Relaxed crystal structures

NiIr4 (I4/m), relaxed in r2SCAN:
{"group": "I4/m", "cell": {"a": 5.993, "c": 3.783}, "sites": [["Ni", "2a", 0, 0, 0], ["Ir", "8h", 0.2016, 0.3983, 0]]}

Ta4Ru (I4/m), relaxed in r2SCAN:
{"group": "I4/m", "cell": {"a": 7.291, "c": 3.2}, "sites": [["Ru", "2a", 0, 0, 0], ["Ta", "8h", 0.2057, 0.4042, 0]]}

Ta4Os (I4/m), relaxed in r2SCAN:
{"group": "I4/m", "cell": {"a": 7.311, "c": 3.194}, "sites": [["Os", "2a", 0, 0, 0], ["Ta", "8h", 0.2057, 0.4035, 0]]}

Ta4Re (I4/m), relaxed in r2SCAN:
{"group": "I4/m", "cell": {"a": 7.354, "c": 3.192}, "sites": [["Re", "2a", 0, 0, 0], ["Ta", "8h", 0.2085, 0.4059, 0]]}

V4Re (I4/m), relaxed in r2SCAN:
{"group": "I4/m", "cell": {"a": 6.723, "c": 2.974}, "sites": [["Re", "2a", 0, 0, 0], ["V", "8h", 0.2009, 0.4023, 0]]}

V (Pm-3m), no spin, relaxed in r2SCAN:
{"group": "Pm-3m", "cell": {"a": 8.92}, "sites": [["V", "8g", 0.1545, 0.1545, 0.1545], ["V", "6e", 0.344, 0, 0], ["V", "12i", 0, 0.3311, 0.3311], ["V", "8g", 0.3323, 0.3323, 0.3323], ["V", "12j", 0.5, 0.1692, 0.1692], ["V", "6f", 0.1678, 0.5, 0.5], ["V", "1b", 0.5, 0.5, 0.5]]}

V4Os (I4/m), relaxed in r2SCAN:
{"group": "I4/m", "cell": {"a": 6.683, "c": 2.964}, "sites": [["Os", "2a", 0, 0, 0], ["V", "8h", 0.1992, 0.3998, 0]]}

V4Ir (I4/m), relaxed in r2SCAN:
{"group": "I4/m", "cell": {"a": 6.663, "c": 2.978}, "sites": [["Ir", "2a", 0, 0, 0], ["V", "8h", 0.1951, 0.3965, 0]]}

Nb4Re (I4/m), relaxed in r2SCAN:
{"group": "I4/m", "cell": {"a": 7.315, "c": 3.221}, "sites": [["Re", "2a", 0, 0, 0], ["Nb", "8h", 0.2066, 0.4023, 0]]}

V4Os (R-3m), relaxed in r2SCAN:
{"group": "R-3m", "cell": {"a": 4.203, "c": 12.98}, "sites": [["V", "6c", 0, 0, 0.1974], ["V", "6c", 0, 0, 0.4004], ["Os", "3a", 0, 0, 0]]}

V4Os (P42/mmc), relaxed in r2SCAN:
{"group": "P4_2/mmc", "cell": {"a": 4.754, "c": 23.82}, "sites": [["V", "2c", 0, 0.5, 0], ["Os", "4i", 0, 0.5, 0.2003], ["Os", "4i", 0, 0.5, 0.4], ["V", "4g", 0, 0, 0.0508], ["V", "4g", 0, 0, 0.151], ["V", "2e", 0, 0, 0.25], ["V", "4k", 0.2503, 0.5, 0.5], ["V", "8p", 0.5, 0.2499, 0.1998], ["V", "8p", 0.5, 0.2503, 0.3999]]}
